Relaxed surfaces of LuTaO4 (C2/c)

Miller indices refer to the conventional cell with roughly a = 6.9 Å, b = 10.8 Å, c = 5.0 Å, beta = 131.2°. A slab's termination, or an adsorbate's site, needn't be the most stable one. Unless it was free, the lattice is the bulk crystal's, which may come from another functional.

A (010) slab with OH added as an adsorbate (HLu4O17Ta4, net moment 1 μB), relaxed in r2SCAN with the first 16 atoms held:
26
Lattice="5.0248 0 0 -0.4825 5.2181 0 0 0 25.231" pbc="T T F"
O 4.738 1.143 6.346
O 2.316 4.075 6.346
Lu 1.015 2.609 7.331
Ta 3.769 0 7.397
O 2.437 1.19 8.18
O 4.618 4.028 8.18
O 0.003 1.339 9.037
O 2.027 3.879 9.037
Ta 1.256 0 9.711
Lu 3.527 2.609 10.109
O 2.447 0.837 10.877
O 4.607 4.381 10.877
O 4.849 1.772 11.854
O 2.206 3.446 11.854
Lu 3.769 0 12.623
Ta 1.015 2.609 13.02
O 2.333 1.326 13.727
O -0.208 3.981 13.726
O 2.26 3.858 14.356
O -0.114 1.486 14.631
Ta 3.536 2.738 15.336
Lu 1.454 0.053 15.401
O 2.521 1.67 16.387
O -0.012 3.489 16.43
O 3.034 4.384 16.601
H 3.138 4.219 17.543

A (010) slab with OH added as an adsorbate (HLu4O17Ta4, net moment 1 μB), relaxed in r2SCAN with the first 16 atoms held:
26
Lattice="5.0248 0 0 -0.4825 5.2181 0 0 0 25.231" pbc="T T F"
O 4.738 1.143 6.346
O 2.316 4.075 6.346
Lu 1.015 2.609 7.331
Ta 3.769 0 7.397
O 2.437 1.19 8.18
O 4.618 4.028 8.18
O 0.003 1.339 9.037
O 2.027 3.879 9.037
Ta 1.256 0 9.711
Lu 3.527 2.609 10.109
O 2.447 0.837 10.877
O 4.607 4.381 10.877
O 4.849 1.772 11.854
O 2.206 3.446 11.854
Lu 3.769 0 12.623
Ta 1.015 2.609 13.02
O 2.253 1.259 13.685
O -0.293 3.904 13.717
O 4.848 1.398 14.499
O 2.148 3.762 14.584
Ta 3.553 2.618 15.291
Lu 1.211 0.014 15.444
O 2.7 1.373 16.381
O 4.474 3.72 16.389
O 0.78 1.093 17.4
H 1.326 0.861 18.164

A (010) slab with OH added as an adsorbate (HLu4O17Ta4, net moment 1 μB), relaxed in r2SCAN with the first 16 atoms held:
26
Lattice="5.0248 0 0 -0.4825 5.2181 0 0 0 25.231" pbc="T T F"
O 4.738 1.143 6.346
O 2.316 4.075 6.346
Lu 1.015 2.609 7.331
Ta 3.769 0 7.397
O 2.437 1.19 8.18
O 4.618 4.028 8.18
O 0.003 1.339 9.037
O 2.027 3.879 9.037
Ta 1.256 0 9.711
Lu 3.527 2.609 10.109
O 2.447 0.837 10.877
O 4.607 4.381 10.877
O 4.849 1.772 11.854
O 2.206 3.446 11.854
Lu 3.769 0 12.623
Ta 1.015 2.609 13.02
O 2.302 1.319 13.745
O -0.227 3.948 13.728
O 2.259 3.865 14.416
O -0.109 1.464 14.534
Ta 3.531 2.648 15.317
Lu 0.824 5.208 15.385
O 3.172 0.938 16.317
O 4.453 3.795 16.375
O 1.828 2.557 16.573
H 2.052 2.512 17.51
